Relaxed surfaces of MgIr2Sb2Sc2 (I-42d)

Miller indices refer to the conventional cell with roughly a = 6.4 Å, c = 12.8 Å. A slab's termination, or an adsorbate's site, needn't be the most stable one. Unless it was free, the lattice is the bulk crystal's, which may come from another functional.

A (101) slab (16 Ir, 8 Mg, 16 Sb and 16 Sc atoms), relaxed in r2SCAN:
56
Lattice="6.5316 0 0 0 14.0746 0 0 0 26.4714" pbc="T T F"
Sb 4.815 3.187 7.63
Mg 1.832 9.832 7.754
Mg 1.927 3.358 7.995
Sc 5.171 10.298 7.989
Ir 3.327 1.105 8.643
Ir 6.508 8.135 8.687
Sc 4.732 5.942 8.815
Sb 1.698 6.085 8.838
Sb 4.966 13.082 8.789
Sc 1.557 13.063 8.854
Ir 3.236 11.034 9.648
Ir 6.482 4.105 9.707
Sb 1.516 1.832 10.435
Sc 4.985 1.91 10.374
Sc 1.662 8.9 10.525
Sb 4.748 8.857 10.518
Ir 0.001 13.688 10.986
Mg 6.477 6.624 11.099
Ir 3.27 6.662 11.091
Mg 3.283 13.738 11.059
Sc 1.691 4.506 11.837
Sc 4.962 11.529 11.834
Sb 1.529 11.571 11.815
Sb 4.786 4.511 11.868
Ir 3.207 2.339 12.597
Ir 6.488 9.367 12.669
Sc 1.436 0.361 13.197
Sb 5.003 0.37 13.205
Sb 1.737 7.372 13.267
Sc 4.701 7.381 13.275
Ir 3.222 12.45 13.802
Ir 6.473 5.403 13.874
Sb 1.521 3.232 14.603
Sc 4.957 3.237 14.635
Sc 1.696 10.288 14.637
Sb 4.794 10.246 14.656
Ir 0.004 1.08 15.38
Mg 3.211 1.118 15.372
Mg 0.018 8.078 15.412
Ir 3.267 8.128 15.485
Sc 4.928 12.917 15.946
Sb 4.782 5.91 16.036
Sb 1.482 12.959 15.954
Sc 1.719 5.832 16.097
Ir 3.216 3.637 16.764
Ir 6.502 10.783 16.823
Sb 4.964 1.657 17.634
Sc 4.823 8.753 17.617
Sc 1.467 1.8 17.657
Sb 1.701 8.734 17.683
Ir 0.061 6.637 17.829
Ir 3.242 13.682 17.785
Mg 5.192 4.384 18.477
Sc 1.905 11.519 18.482
Mg 5.098 11.984 18.717
Sb 1.549 4.555 18.841

A (103) slab (24 Ir, 12 Mg, 24 Sb and 24 Sc atoms), relaxed in r2SCAN with the first 32 atoms held:
84
Lattice="12.0629 0 0 3.5366 12.5754 0 0 0 25.4187" pbc="T T F"
Sb 4.789 0.488 10.956
Sc 5.591 3.338 10.956
Sb 6.558 6.776 10.956
Sc 7.359 9.626 10.956
Mg 8.211 4.476 11.395
Mg 9.979 10.764 11.395
Ir 7.425 1.304 11.555
Ir 9.193 7.592 11.555
Sc 10.04 2.265 11.741
Sc 11.808 8.553 11.741
Sb 10.893 5.418 11.761
Sb 12.661 11.705 11.761
Ir 11.688 0.105 12.432
Ir 13.457 6.393 12.432
Sc 2.147 1.27 12.709
Sb 2.949 4.121 12.709
Sc 3.915 7.558 12.709
Sb 4.717 10.408 12.709
Ir 5.46 5.249 12.987
Ir 7.228 11.537 12.987
Sb 7.139 3.081 13.658
Sc 7.993 6.233 13.678
Sb 8.908 9.369 13.658
Sc 9.761 12.521 13.678
Ir 9.723 4.05 13.864
Ir 11.492 10.338 13.864
Mg 8.937 0.879 14.024
Mg 10.706 7.167 14.024
Sb 11.547 1.98 14.462
Sc 12.349 4.83 14.462
Sb 13.316 8.268 14.462
Sc 14.117 11.118 14.462
Sb 13.548 11.398 7.463
Mg 11.962 5.17 7.604
Mg 12.883 8.338 7.67
Sc 10.553 1.63 7.913
Sb 5.779 10.203 8.143
Sb 3.972 3.956 8.156
Sc 3.061 0.871 8.318
Ir 2.368 6.089 8.262
Sc 4.821 7.227 8.275
Ir 4.093 12.362 8.327
Sb 8.11 2.761 9.068
Ir 6.444 4.961 9.134
Sb 9.942 9 9.073
Ir 8.235 11.219 9.145
Sc 10.99 12.306 9.072
Sc 9.107 6.048 9.179
Ir 10.7 3.837 9.537
Ir 12.384 10.114 9.634
Sb 12.502 1.692 10.121
Sc 13.326 4.677 10.142
Sc 15.032 10.931 10.073
Sb 14.224 7.935 10.163
Ir 4.74 8.753 10.427
Ir 3.008 2.49 10.458
Mg 3.969 5.651 10.518
Mg 5.695 11.904 10.515
Mg 2.873 5.967 14.897
Mg 4.664 12.192 14.907
Ir 2.053 2.763 14.965
Ir 3.834 9.003 14.985
Sb 3.825 0.742 15.298
Sc 4.675 3.721 15.281
Sb 5.611 6.962 15.253
Sc 6.481 9.941 15.346
Ir 8.308 7.86 15.783
Ir 6.48 1.647 15.885
Sc 8.994 2.691 16.239
Ir 10.701 0.367 16.28
Sb 9.82 5.647 16.345
Ir 12.426 6.645 16.275
Sc 10.644 9.008 16.343
Sb 11.659 11.94 16.349
Sc 1.167 1.398 17.106
Sc 2.975 7.757 17.142
Ir 6.279 11.751 17.092
Sb 1.983 4.526 17.247
Ir 4.461 5.513 17.163
Sb 3.713 10.779 17.282
Sc 8.996 12.251 17.507
Mg 6.105 3.451 17.814
Mg 6.931 6.663 17.775
Sb 7.994 9.57 17.959
